Relaxed crystal structures

Cd2ZnBiSb (R3m), relaxed in r2SCAN+D4:
{"group": "R3m", "cell": {"a": 4.54, "c": 25.478}, "sites": [["Sb", "3a", 0, 0, 0], ["Cd", "3a", 0, 0, 0.1119], ["Cd", "3a", 0, 0, 0.8885], ["Bi", "3a", 0, 0, 0.5001], ["Zn", "3a", 0, 0, 0.3374]]}

La2PtBiSb (R3m), relaxed in r2SCAN+D4:
{"group": "R3m", "cell": {"a": 4.596, "c": 24.329}, "sites": [["Bi", "3a", 0, 0, 0], ["La", "3a", 0, 0, 0.4133], ["La", "3a", 0, 0, 0.5838], ["Pt", "3a", 0, 0, 0.1708], ["Sb", "3a", 0, 0, 0.8277]]}

LaZn3Bi2Sb (R3m), relaxed in r2SCAN+D4:
{"group": "R3m", "cell": {"a": 4.543, "c": 33.272}, "sites": [["La", "3a", 0, 0, 0], ["Bi", "3a", 0, 0, 0.727], ["Bi", "3a", 0, 0, 0.2737], ["Zn", "3a", 0, 0, 0.4206], ["Zn", "3a", 0, 0, 0.581], ["Zn", "3a", 0, 0, 0.8296], ["Sb", "3a", 0, 0, 0.5014]]}

La2PtBiSb (P-6m2), relaxed in r2SCAN+D4:
{"group": "P-6m2", "cell": {"a": 4.607, "c": 8.193}, "sites": [["La", "2g", 0, 0, 0.2506], ["Bi", "1c", "1/3", "2/3", 0], ["Pt", "1d", "1/3", "2/3", 0.5], ["Sb", "1f", "2/3", "1/3", 0.5]]}

Y2PtBiSb (P-6m2), relaxed in r2SCAN+D4:
{"group": "P-6m2", "cell": {"a": 4.496, "c": 7.627}, "sites": [["Y", "2g", 0, 0, 0.2494], ["Bi", "1c", "1/3", "2/3", 0], ["Pt", "1d", "1/3", "2/3", 0.5], ["Sb", "1f", "2/3", "1/3", 0.5]]}

Ac2PtBiSb (P-6m2), relaxed in r2SCAN+D4:
{"group": "P-6m2", "cell": {"a": 4.685, "c": 8.506}, "sites": [["Ac", "2g", 0, 0, 0.2502], ["Bi", "1c", "1/3", "2/3", 0], ["Pt", "1d", "1/3", "2/3", 0.5], ["Sb", "1f", "2/3", "1/3", 0.5]]}

La3PtBi2Sb (R3m), relaxed in r2SCAN+D4:
{"group": "R3m", "cell": {"a": 4.621, "c": 36.239}, "sites": [["La", "3a", 0, 0, 0.0563], ["La", "3a", 0, 0, 0.169], ["La", "3a", 0, 0, 0.9437], ["Bi", "3a", 0, 0, 0.7796], ["Bi", "3a", 0, 0, 0.556], ["Pt", "3a", 0, 0, 0.6634], ["Sb", "3a", 0, 0, 0.3351]]}

La2PtBiSb (P-6m2), relaxed in r2SCAN+D4:
{"group": "P-6m2", "cell": {"a": 4.674, "c": 8.087}, "sites": [["La", "2g", 0, 0, 0.2452], ["Sb", "1c", "1/3", "2/3", 0], ["Pt", "1d", "1/3", "2/3", 0.5], ["Bi", "1f", "2/3", "1/3", 0.5]]}

La2PtBiSb (P3m1), relaxed in r2SCAN+D4:
{"group": "P3m1", "cell": {"a": 4.606, "c": 8.192}, "sites": [["La", "1a", 0, 0, 0.2506], ["La", "1a", 0, 0, 0.7496], ["Bi", "1b", "1/3", "2/3", -0.0008], ["Pt", "1b", "1/3", "2/3", 0.4839], ["Sb", "1c", "2/3", "1/3", 0.5072]]}
